Relaxed structures from a DFT study of Al substituting for Ir at the asymmetric 52.2° grain boundary (3 -4 0)/(2 -11 10) (Σ75) in CsCl-type IrAl

They can include metastable forms and reference structures, such as a clean host or a free molecule. Learned potentials proposed many of the starting structures, and made any amorphous part.

A form of the boundary (Al167Ir151), relaxed in r2SCAN:
318
Lattice="8.9808 0 -0.0022 -2.9936 14.968 0.003 -2.7898 -4.5145 32.9582" pbc="T T T"
Ir 4.49 0 0
Ir 7.485 0.001 0.003
Al 0.011 12.881 0.318
Al 3.004 12.88 0.322
Al 5.998 12.879 0.319
Ir -1.485 10.785 0.596
Ir 1.509 10.775 0.599
Ir 4.503 10.772 0.599
Al 0.005 8.676 0.909
Al 2.997 8.673 0.911
Al 5.99 8.678 0.915
Ir 1.491 6.587 1.183
Ir 4.483 6.588 1.191
Ir 7.475 6.586 1.186
Al -0.018 4.49 1.493
Al 2.984 4.493 1.497
Al 5.97 4.492 1.492
Ir 1.493 2.375 1.765
Ir 4.477 2.381 1.775
Ir 7.473 2.381 1.769
Al 0.009 0.286 2.122
Al 3.006 0.287 2.117
Al 5.988 0.284 2.12
Ir -1.478 13.172 2.409
Ir 1.513 13.177 2.388
Ir 4.513 13.155 2.401
Al 0.01 11.066 2.691
Al 3.026 11.061 2.683
Al 6.004 11.063 2.7
Ir -1.493 8.984 2.985
Ir 1.503 8.962 2.99
Ir 4.487 8.971 3.013
Al -0.026 6.881 3.306
Al 2.985 6.876 3.326
Al 5.96 6.879 3.314
Ir 1.468 4.783 3.532
Ir 7.45 4.784 3.545
Ir 4.47 4.79 3.565
Al -0.006 2.673 3.841
Al 5.949 2.672 3.843
Al 2.971 2.69 3.871
Ir 1.529 0.584 4.204
Ir 4.497 0.573 4.214
Ir 7.492 0.569 4.174
Al 3.046 13.465 4.547
Al -2.941 13.458 4.567
Al 0.032 13.465 4.568
Ir 1.551 11.345 4.699
Ir 4.533 11.347 4.774
Ir -1.476 11.353 4.767
Al 6.002 9.238 5.139
Al 0.064 9.247 5.186
Al 2.94 9.25 5.23
Ir 4.465 7.148 5.412
Ir -1.547 7.154 5.367
Ir 1.466 7.168 5.367
Al -0.097 5.099 5.657
Al 2.967 5.089 5.699
Ir 7.424 2.955 5.836
Al 5.967 5.135 5.798
Ir 1.455 2.988 5.901
Ir 4.455 2.953 5.905
Al 0.089 0.89 6.304
Al 5.973 0.842 6.451
Al 3.042 0.886 6.529
Ir 1.571 13.725 6.617
Ir 4.59 13.748 6.611
Al 0.161 11.573 6.713
Ir -1.406 13.753 6.708
Al 3.046 11.568 6.813
Al -2.942 11.575 6.935
Ir -1.388 9.505 7.175
Ir 4.541 9.508 7.166
Al -0.217 7.276 7.51
Al 2.828 7.603 7.564
Ir 1.336 5.408 7.692
Al 5.954 3.362 7.82
Al -0.345 3.574 7.829
Al 2.889 3.262 7.931
Ir 4.269 5.419 7.913
Al 5.883 7.462 7.853
Ir 7.706 1.066 8.32
Al 0.687 9.545 8.542
Ir 1.684 11.826 8.844
Al 3.51 -0.786 8.893
Al 1.091 0.23 8.946
Al -0.975 11.652 8.936
Ir -3.029 12.987 9.025
Al 4.307 11.044 9.123
Al 3.512 13.713 9.071
Al 5.544 1.273 9.648
Ir 3.052 1.689 9.757
Ir 7.137 3.395 9.933
Al -0.35 5.458 9.892
Al 0.587 2.528 9.952
Al 4.638 4.006 10.025
Ir 1.18 7.546 10.022
Ir 2.172 4.627 10.083
Ir 6.176 6.201 10.118
Al 3.672 6.783 10.112
Al -1.448 8.385 10.107
Ir 5.016 8.979 10.42
Al 2.554 9.74 10.636
Ir 0.04 10.366 10.825
Al -2.617 11.12 10.893
Al 1.693 12.478 11.185
Ir -0.925 13.151 11.15
Al -0.521 -1.151 11.298
Ir 6.057 -0.396 11.531
Al 3.592 0.179 11.602
Ir 1.077 0.885 11.735
Al -1.374 1.593 11.661
Ir 5.091 2.357 11.918
Al 2.61 2.981 11.957
Ir 0.134 3.761 12.072
Al 6.589 4.488 12.095
Ir 4.083 5.147 12.233
Al 1.594 5.868 12.205
Ir -0.874 6.556 12.299
Al 5.586 7.264 12.331
Ir 3.071 7.927 12.497
Al 0.591 8.604 12.546
Ir -1.919 9.331 12.701
Al 4.537 10.088 12.705
Ir 2.072 10.71 13.002
Al -0.438 11.448 13.06
Ir -2.919 12.116 13.215
Al 3.609 12.755 13.19
Ir 4.063 -1.471 13.458
Al 1.586 -0.792 13.517
Ir -0.902 -0.057 13.663
Al 5.597 0.654 13.766
Ir 3.117 1.338 13.893
Al 0.605 2.037 13.924
Ir -1.876 2.756 14.03
Al 4.596 3.453 14.133
Ir 2.1 4.143 14.235
Al -0.402 4.863 14.269
Ir 6.082 5.554 14.374
Al 3.583 6.25 14.453
Ir 1.089 6.936 14.529
Al -1.414 7.636 14.587
Ir 5.071 8.333 14.696
Al 2.588 9.015 14.82
Ir 0.066 9.703 14.943
Al -2.412 10.411 15.03
Ir 4.08 11.111 15.166
Al 1.59 11.801 15.277
Ir -0.907 12.512 15.402
Al -0.409 -1.751 15.5
Ir 6.085 -1.062 15.599
Al 3.597 -0.353 15.731
Ir 1.106 0.352 15.829
Al -1.391 1.042 15.93
Ir 5.118 1.755 16.049
Al 2.604 2.444 16.136
Ir 0.106 3.137 16.225
Al -2.384 3.829 16.305
Ir 4.097 4.532 16.412
Al 1.595 5.229 16.479
Ir -0.907 5.926 16.546
Al 5.574 6.63 16.653
Ir 3.083 7.322 16.733
Al 0.586 8.015 16.822
Ir -1.928 8.704 16.91
Al 4.581 9.416 17.028
Ir 2.083 10.107 17.129
Al -0.408 10.812 17.227
Ir -2.895 11.52 17.359
Al 3.598 12.21 17.458
Ir 4.097 -2.054 17.556
Al 1.6 -1.342 17.681
Ir -0.891 -0.652 17.793
Al 5.602 0.047 17.929
Ir 3.124 0.756 18.015
Al 0.602 1.443 18.138
Ir -1.882 2.126 18.262
Al 4.604 2.823 18.371
Ir 2.1 3.522 18.429
Al -0.394 4.209 18.505
Ir -2.893 4.905 18.585
Al 3.591 5.596 18.689
Ir 1.089 6.316 18.723
Al -1.406 7.005 18.825
Ir 5.065 7.703 18.928
Al 2.584 8.421 19.034
Ir 0.072 9.12 19.065
Al -2.408 9.804 19.192
Ir 4.091 10.515 19.295
Al 1.603 11.25 19.441
Ir -0.873 11.929 19.501
Ir 6.109 -1.657 19.743
Al -0.42 -2.297 19.768
Al 3.627 -0.989 19.899
Ir 1.118 -0.252 19.956
Al -1.347 0.371 20.253
Ir 5.108 1.127 20.257
Al 2.599 1.855 20.412
Ir 0.119 2.532 20.461
Al -2.396 3.194 20.627
Ir 4.063 3.903 20.659
Ir -0.893 5.311 20.725
Al 1.595 4.591 20.753
Al -3.4 5.971 20.863
Ir 3.056 6.698 20.887
Al 0.579 7.478 21.002
Ir -1.901 8.102 21.04
Ir 2.113 9.573 21.223
Al 4.563 8.866 21.297
Al -0.403 10.279 21.356
Ir -2.868 10.855 21.427
Al 3.71 11.61 21.66
Ir 4.114 -2.692 21.808
Al 1.497 -2.019 21.774
Al 5.806 -0.662 22.066
Ir 3.15 0.093 22.133
Al 0.635 0.719 22.322
Ir -1.827 1.48 22.538
Al -0.483 3.675 22.846
Ir -2.986 4.257 22.84
Al 4.637 2.074 22.851
Ir 2.01 2.913 22.936
Ir 1.017 5.831 22.876
Al -1.449 6.452 22.934
Ir -3.947 7.064 23.025
Al 2.602 7.93 23.006
Al 3.54 5.001 23.066
Ir 0.137 8.769 23.201
Al -2.354 9.185 23.31
Al -1.117 -0.585 23.835
Al -0.322 -3.255 23.888
Ir 6.218 -2.528 23.934
Al 4.165 -1.194 24.022
Al 2.099 10.229 24.013
Ir 1.505 -1.367 24.114
Al -0.321 11.245 24.065
Al 2.503 0.913 24.416
Ir -4.517 9.392 24.639
Ir -1.08 5.04 25.045
Al 0.301 7.196 25.027
Al -2.694 2.997 25.105
Al 3.535 6.885 25.129
Al -2.765 7.096 25.138
Ir 1.853 5.051 25.267
Al 0.362 2.855 25.395
Al 3.407 3.182 25.448
Ir -1.352 0.951 25.792
Ir 4.577 0.953 25.783
Al 6.131 -1.117 26.023
Al 0.143 -1.109 26.145
Ir 4.595 -3.295 26.25
Al 3.028 -1.114 26.245
Ir -1.401 -3.289 26.347
Ir 1.619 -3.266 26.341
Al 0.148 9.572 26.429
Al -2.784 9.617 26.507
Al 3.101 9.569 26.654
Ir -4.235 7.503 27.123
Ir -1.266 7.505 27.054
Ir 1.734 7.47 27.057
Al -2.777 5.324 27.16
Al 0.222 5.37 27.259
Al 3.287 5.36 27.301
Ir -1.275 3.311 27.546
Ir 1.723 3.291 27.591
Ir 4.736 3.304 27.591
Al 0.25 1.208 27.728
Al -2.813 1.22 27.82
Al 3.125 1.212 27.772
Ir -1.344 -0.889 28.185
Ir 4.666 -0.894 28.191
Ir 1.639 -0.886 28.259
Al 0.144 -3.006 28.411
Al 3.157 -3.007 28.391
Al 6.131 -3 28.391
Ir -1.308 9.885 28.744
Ir -4.303 9.89 28.784
Ir 1.66 9.874 28.754
Al -2.76 7.787 29.115
Al 0.219 7.768 29.087
Al 3.195 7.785 29.117
Ir -4.26 5.675 29.413
Ir -1.281 5.669 29.393
Ir 1.721 5.675 29.427
Al -2.77 3.58 29.644
Al 0.205 3.582 29.632
Al 3.216 3.577 29.652
Ir -1.298 1.488 29.945
Ir 1.687 1.497 29.968
Ir 4.683 1.475 29.973
Al -2.815 -0.605 30.258
Al 0.163 -0.603 30.275
Al 3.18 -0.608 30.267
Ir 4.667 -2.713 30.549
Ir -1.324 -2.697 30.558
Ir 1.676 -2.719 30.57
Al -2.798 10.175 30.838
Al 0.184 10.172 30.842
Al 3.18 10.173 30.836
Ir -4.284 8.077 31.189
Ir -1.287 8.078 31.183
Ir 1.697 8.084 31.193
Al -2.78 5.967 31.466
Al 0.205 5.965 31.461
Al 3.208 5.968 31.466
Ir -4.286 3.873 31.772
Ir -1.293 3.87 31.768
Ir 1.699 3.872 31.776
Al -2.8 1.781 32.043
Al 0.193 1.785 32.047
Al 3.184 1.782 32.049
Ir -1.313 -0.313 32.359
Ir 1.68 -0.317 32.359
Ir 4.674 -0.326 32.362
Al -2.809 -2.42 32.639
Al 0.186 -2.421 32.636
Al 3.179 -2.422 32.64
Ir -1.302 -4.51 32.952

A form of the boundary (Al167Ir151), relaxed in r2SCAN:
318
Lattice="8.9808 0 0.0006 -2.9936 14.968 -0.008 -2.8332 -4.5164 32.9483" pbc="T T T"
Ir 4.49 0 0
Ir -1.496 14.96 0.005
Al 0.011 12.877 0.322
Al 3.003 12.883 0.326
Al 6.003 12.879 0.325
Ir -1.484 10.768 0.605
Ir 1.508 10.772 0.598
Ir 4.509 10.771 0.606
Al -0.003 8.67 0.915
Al 2.998 8.671 0.911
Al 5.993 8.672 0.918
Ir 1.486 6.59 1.185
Ir 4.482 6.592 1.196
Ir 7.471 6.587 1.194
Al -0.019 4.5 1.49
Al 2.974 4.498 1.482
Al 5.971 4.496 1.493
Ir 1.491 2.384 1.754
Ir 4.479 2.379 1.765
Ir 7.474 2.389 1.761
Al 0.018 0.285 2.118
Al 3.007 0.279 2.11
Al 5.987 0.29 2.124
Ir -1.47 13.151 2.408
Ir 1.514 13.173 2.39
Ir 4.518 13.177 2.388
Al 0.01 11.058 2.695
Al 3.03 11.07 2.668
Al 6.015 11.064 2.705
Ir -1.505 8.966 3.02
Ir 1.496 8.957 2.988
Ir 4.489 8.977 3.015
Al -0.03 6.885 3.335
Al 2.977 6.887 3.348
Al 5.938 6.885 3.344
Ir 1.469 4.801 3.532
Ir 4.448 4.79 3.545
Ir 7.452 4.79 3.553
Al -0.005 2.677 3.823
Al 2.977 2.669 3.835
Al 5.961 2.674 3.845
Ir 1.531 0.559 4.174
Ir 4.497 0.57 4.207
Ir 7.507 0.593 4.178
Al 3.049 13.487 4.528
Al -2.922 13.465 4.561
Al 0.03 13.467 4.59
Ir 1.568 11.34 4.693
Ir -1.463 11.345 4.779
Ir 4.535 11.359 4.759
Al 0.05 9.245 5.182
Al 2.978 9.257 5.172
Al 5.912 9.255 5.253
Ir -1.579 7.159 5.395
Ir 1.452 7.185 5.457
Ir 4.431 7.224 5.468
Al -0.015 5.118 5.692
Al 2.931 5.088 5.715
Al 5.857 5.099 5.665
Ir 1.474 2.971 5.838
Ir 7.46 2.982 5.833
Ir 4.439 2.946 5.871
Al 0.152 0.887 6.317
Al 5.978 0.853 6.395
Ir 1.581 13.752 6.635
Ir 4.595 13.808 6.604
Al 0.263 11.543 6.736
Al 3.103 11.693 6.745
Al 3.053 0.927 6.807
Al -2.934 11.596 6.832
Ir -1.382 13.703 6.782
Ir -1.401 9.527 7.173
Al -0.218 7.267 7.579
Ir -1.714 5.334 7.703
Al 2.438 6.981 7.738
Al 5.893 3.176 7.796
Al -0.007 3.555 7.797
Al 2.803 3.364 7.878
Ir 4.325 5.419 7.9
Al 5.8 7.63 7.851
Ir 7.689 1.226 8.27
Al 0.695 9.466 8.544
Al 4.463 10.565 8.8
Ir 1.851 11.603 8.841
Al 3.489 -0.879 8.902
Al -0.909 11.58 8.931
Al 0.954 0.081 8.955
Ir -3.05 12.737 9.044
Al 3.522 13.688 8.977
Al 5.517 1.207 9.608
Ir 3.02 1.64 9.654
Al 0.51 2.443 9.917
Ir 7.012 3.459 9.92
Ir 2.02 4.587 9.933
Al -0.392 5.471 9.913
Al 4.525 3.96 9.975
Ir 1.122 7.524 10.074
Al -1.472 8.374 10.141
Ir 6.083 6.176 10.153
Al 3.617 6.779 10.15
Ir 5.028 8.922 10.541
Al 2.56 9.647 10.578
Ir 0.048 10.334 10.855
Al -2.517 10.999 10.898
Ir 4.006 11.783 10.996
Al 1.527 12.486 11.123
Ir -0.959 13.131 11.137
Al -0.47 -1.078 11.245
Ir 6.056 -0.455 11.47
Al 3.573 0.173 11.549
Al -1.42 1.594 11.621
Ir 1.067 0.88 11.71
Ir 5.063 2.315 11.873
Al 2.571 2.992 11.865
Ir 0.095 3.745 12.031
Al 6.557 4.474 12.102
Ir 4.053 5.128 12.197
Al 1.569 5.839 12.163
Ir -0.898 6.545 12.312
Al 5.57 7.225 12.403
Ir 3.041 7.895 12.539
Al 0.587 8.582 12.582
Ir -1.918 9.302 12.759
Al 4.547 10.004 12.812
Ir 2.074 10.705 12.987
Al -0.457 11.432 13.063
Ir -2.948 12.108 13.195
Al 3.555 12.804 13.301
Ir 4.032 -1.481 13.44
Al 1.561 -0.797 13.502
Ir -0.923 -0.065 13.639
Al 5.572 0.63 13.724
Ir 3.092 1.331 13.848
Al 0.584 2.036 13.896
Ir -1.906 2.74 14.005
Al 4.568 3.432 14.101
Ir 2.079 4.13 14.194
Al -0.42 4.844 14.254
Ir 6.062 5.534 14.378
Al 3.559 6.225 14.453
Ir 1.067 6.913 14.547
Al -1.417 7.612 14.62
Ir 5.058 8.307 14.739
Al 2.57 9.001 14.833
Ir 0.076 9.7 14.947
Al -2.42 10.397 15.032
Ir 4.069 11.095 15.18
Al 1.575 11.787 15.271
Ir -0.931 12.497 15.389
Al -0.427 -1.761 15.483
Ir 6.059 -1.067 15.598
Al 3.568 -0.359 15.709
Ir 1.086 0.341 15.803
Al -1.412 1.037 15.897
Ir 5.085 1.736 16.022
Al 2.581 2.435 16.104
Ir 0.088 3.129 16.198
Al -2.407 3.819 16.28
Ir 4.078 4.523 16.389
Al 1.578 5.217 16.473
Ir -0.922 5.912 16.557
Al 5.563 6.616 16.666
Ir 3.068 7.305 16.748
Al 0.575 8 16.842
Ir -1.929 8.698 16.924
Al 4.568 9.398 17.049
Ir 2.07 10.093 17.143
Al -0.412 10.793 17.237
Ir -2.903 11.501 17.348
Al 3.583 12.195 17.463
Ir 4.087 -2.062 17.557
Al 1.581 -1.353 17.676
Ir -0.913 -0.66 17.767
Al 5.577 0.037 17.914
Ir 3.08 0.735 17.999
Al 0.586 1.433 18.113
Ir -1.902 2.127 18.207
Al 4.573 2.822 18.326
Ir 2.089 3.522 18.399
Al -0.402 4.209 18.493
Ir -2.906 4.9 18.568
Al 3.576 5.59 18.693
Ir 1.077 6.305 18.752
Al -1.412 7.002 18.845
Ir 5.062 7.695 18.941
Al 2.572 8.399 19.05
Ir 0.064 9.103 19.098
Al -2.416 9.805 19.222
Ir 4.08 10.499 19.307
Al 1.595 11.231 19.444
Ir -0.876 11.915 19.506
Al -0.399 -2.37 19.645
Ir 6.104 -1.674 19.751
Al 3.613 -0.998 19.883
Ir 1.082 -0.27 19.959
Al -1.391 0.431 20.134
Ir 5.074 1.132 20.187
Al 2.569 1.853 20.364
Ir 0.115 2.54 20.407
Al -2.414 3.209 20.543
Ir 4.054 3.89 20.634
Ir -0.897 5.306 20.75
Al 1.588 4.595 20.783
Al -3.4 5.96 20.844
Ir 3.061 6.689 20.915
Al 0.585 7.442 21.081
Ir -1.907 8.12 21.073
Ir 2.089 9.554 21.236
Al 4.576 8.841 21.325
Al -0.417 10.261 21.397
Ir -2.9 10.89 21.476
Al 3.626 11.513 21.701
Ir 4.115 -2.696 21.81
Al 1.629 -2.052 21.823
Ir -0.85 -1.349 21.95
Al 5.673 -0.565 22.049
Ir 3.108 0.101 22.091
Al 0.596 0.788 22.368
Ir -1.872 1.512 22.405
Al 4.628 2.06 22.805
Al -0.461 3.656 22.796
Ir -2.927 4.259 22.794
Ir 2.034 2.91 22.872
Al 3.548 4.964 23.033
Ir 1.137 5.847 23.013
Al -1.369 6.474 22.972
Ir -3.856 6.975 23.026
Al 2.646 7.991 23.029
Ir 0.136 8.795 23.292
Al -2.36 9.227 23.338
Ir 6.206 -2.303 23.903
Al -0.366 -3.254 23.969
Al 4.066 -1.145 24.015
Al 2.202 10.353 23.991
Al -0.333 11.313 24.044
Ir 1.305 -1.168 24.105
Al -1.307 -0.13 24.146
Al 2.462 0.968 24.403
Ir -4.533 9.209 24.676
Ir -1.169 5.015 25.046
Al -2.644 2.805 25.095
Al 3.163 6.879 25.15
Al 0.353 7.07 25.068
Al -2.737 7.259 25.15
Al 0.718 3.454 25.208
Ir 4.87 5.101 25.243
Al 3.374 3.167 25.367
Ir 4.557 0.907 25.774
Al 6.09 -1.162 26.114
Al 0.103 9.508 26.139
Ir 4.538 -3.268 26.164
Al 0.053 -1.258 26.201
Al 2.893 -1.109 26.21
Ir -1.439 -3.374 26.342
Ir 1.575 -3.318 26.311
Al 3.005 9.548 26.629
Al -2.822 9.582 26.552
Ir -4.304 7.452 27.113
Ir -1.283 7.488 27.075
Ir 1.682 7.463 27.108
Al 0.225 5.346 27.231
Al -2.701 5.336 27.281
Al 3.171 5.317 27.255
Ir -1.275 3.211 27.478
Ir 1.704 3.25 27.489
Ir 4.735 3.275 27.551
Al -2.756 1.179 27.693
Al 0.178 1.177 27.774
Al 3.106 1.19 27.764
Ir -1.379 -0.924 28.187
Ir 4.619 -0.911 28.167
Ir 1.588 -0.906 28.253
Al 0.107 -3.053 28.418
Al 3.126 -3.033 28.356
Al 6.078 -3.031 28.385
Ir -1.341 9.864 28.739
Ir -4.351 9.842 28.768
Ir 1.625 9.875 28.772
Al -2.804 7.761 29.102
Al 0.179 7.765 29.111
Al 3.161 7.758 29.123
Ir -4.296 5.644 29.393
Ir -1.292 5.645 29.401
Ir 1.687 5.633 29.414
Al -2.782 3.549 29.602
Al 0.179 3.548 29.598
Al 3.186 3.549 29.611
Ir -1.333 1.457 29.931
Ir 4.661 1.469 29.926
Ir 1.66 1.477 29.958
Al -2.859 -0.629 30.241
Al 0.126 -0.636 30.278
Al 3.146 -0.623 30.251
Ir 4.626 -2.717 30.538
Ir -1.362 -2.742 30.558
Ir 1.642 -2.738 30.557
Al -2.831 10.144 30.822
Al 3.138 10.149 30.829
Al 0.149 10.155 30.836
Ir -4.318 8.045 31.186
Ir -1.323 8.056 31.182
Ir 1.665 8.051 31.193
Al -2.815 5.938 31.453
Al 0.182 5.936 31.464
Al 3.175 5.935 31.456
Ir -4.315 3.847 31.752
Ir -1.326 3.843 31.75
Ir 1.67 3.845 31.761
Al -2.837 1.763 32.028
Al 0.158 1.764 32.035
Al 3.159 1.764 32.031
Ir -1.353 -0.337 32.34
Ir 1.648 -0.337 32.348
Ir 4.64 -0.334 32.341
Al -2.847 -2.444 32.622
Al 0.153 -2.449 32.62
Al 3.145 -2.443 32.625
Ir 1.659 10.442 32.934
